Relaxed surfaces of AlB2W2 (Cmmm)

Miller indices refer to the conventional cell with roughly a = 3.1 Å, b = 11.6 Å, c = 3.1 Å. A slab's termination, or an adsorbate's site, needn't be the most stable one. Unless it was free, the lattice is the bulk crystal's, which may come from another functional.

A (010) slab (6 Al, 12 B and 12 W atoms), relaxed in r2SCAN:
30
Lattice="3.0764 0 0 0 6.2431 0 0 0 32.0467" pbc="T T F"
Al 0 0 7.485
W 1.538 1.574 9.05
W 1.538 4.669 9.05
B 0 3.122 9.724
B 0 0 9.766
B 1.538 0 10.75
B 1.538 3.122 10.792
W 0 1.566 11.482
W 0 4.678 11.482
Al 1.538 0 13.138
Al 1.538 3.122 13.147
W 0 1.561 14.798
W 0 4.682 14.798
B 1.538 0 15.508
B 1.538 3.122 15.511
B 0 0 16.536
B 0 3.122 16.538
W 1.538 1.56 17.249
W 1.538 4.683 17.249
Al 0 0 18.9
Al 0 3.122 18.908
W 1.538 1.556 20.565
W 1.538 4.687 20.565
B 0 0 21.255
B 0 3.122 21.296
B 1.538 0 22.323
B 1.538 3.122 22.281
W 0 1.548 22.997
W 0 4.695 22.997
Al 1.538 3.122 24.562

A (010) slab (3 Al, 6 B and 6 W atoms), relaxed in r2SCAN with the first 5 atoms held:
15
Lattice="3.0764 0 0 0 3.1216 0 0 0 30.3878" pbc="T T F"
W 1.538 1.561 13.139
B 0 0 13.849
B 1.538 0 14.88
W 0 1.561 15.59
Al 1.538 0 17.249
W 0 1.561 7.453
B 1.538 0 8.024
B 0 0 9.105
W 1.538 1.561 9.826
Al 0 0 11.481
W 0 1.561 18.914
B 1.538 0 19.608
B 0 0 20.627
W 1.538 1.561 21.372
Al 0 0 22.983

A (130) slab (6 Al, 12 B and 12 W atoms), relaxed in r2SCAN:
30
Lattice="3.1216 0 0 0 7.3875 0 0 0 28.5971" pbc="T T F"
B 0 0.265 7.538
Al 0 3.838 8.214
W 1.561 6.165 8.168
W 1.561 1.543 8.439
B 0 0.109 9.303
B 0 5.696 9.799
W 1.561 4.183 10.523
Al 0 1.939 10.686
W 1.561 7.062 10.868
B 0 5.525 11.623
B 0 3.767 12.174
W 1.561 2.253 12.93
Al 0 7.386 13.115
W 1.561 5.126 13.256
B 0 3.614 14.022
B 0 1.852 14.575
W 1.561 0.34 15.341
Al 0 5.468 15.483
W 1.561 3.213 15.667
B 0 1.699 16.423
B 0 7.329 16.974
W 1.561 5.792 17.729
Al 0 3.527 17.911
W 1.561 1.282 18.074
B 0 7.157 18.798
B 0 5.357 19.294
W 1.561 3.922 20.158
Al 0 1.628 20.383
W 1.561 6.688 20.429
B 0 5.201 21.059

A (041) slab (6 Al, 12 B and 12 W atoms), relaxed in r2SCAN:
30
Lattice="3.0764 0 0 -1.5382 8.5004 0 0 0 26.0898" pbc="T T F"
B 0 6.106 7.448
Al 1.538 1.53 7.579
B 1.538 5.423 7.567
W 0 3.818 7.809
W 1.538 7.716 7.909
B 1.538 0.014 9.464
W 0 6.201 9.742
W 0 1.677 9.957
Al 1.538 3.984 9.962
B 1.538 7.796 10.216
B 1.538 2.306 11.587
W 0 8.499 11.778
Al 1.538 6.235 12.015
W 0 3.942 12.17
B 0 1.616 12.341
B 1.538 4.592 13.749
W 1.538 2.266 13.92
Al 1.538 8.473 14.075
W 0 6.209 14.312
B 0 3.902 14.503
B 1.538 6.912 15.874
Al 0 2.223 16.128
W 1.538 4.531 16.133
W 1.538 0.007 16.348
B 0 6.194 16.625
W 1.538 6.992 18.181
W 1.538 2.39 18.281
B 0 0.784 18.523
Al 0 4.678 18.511
B 1.538 0.101 18.642

A (111) slab (6 Al, 12 B and 12 W atoms), relaxed in r2SCAN:
30
Lattice="4.3827 0 0 1.0797 5.872 0 0 0 26.3872" pbc="T T F"
B 1.139 3.516 7.431
Al 4.374 0.016 7.635
W 3.246 4.332 7.662
W 2.191 1.574 8.147
B 4.38 2.371 8.073
B 3.314 3.152 9.511
W 1.119 3.833 9.693
Al 3.317 5.452 10.047
W 4.43 1.24 10.262
B 2.242 1.907 10.372
B 1.148 2.71 11.671
W 3.328 3.411 11.801
Al 1.138 5.058 12.124
W 2.259 0.819 12.431
B 4.448 1.507 12.547
B 3.365 2.321 13.84
W 1.172 3.009 13.956
Al 3.373 4.642 14.264
W 0.103 0.417 14.586
B 2.283 1.118 14.716
B 1.189 1.921 16.015
W 3.383 2.588 16.125
Al 1.194 4.248 16.34
W 3.392 5.867 16.694
B 4.5 0.676 16.876
W 1.24 2.254 18.241
B 3.434 1.457 18.314
W 1.264 5.368 18.725
Al 3.44 3.812 18.753
B 2.292 0.312 18.956
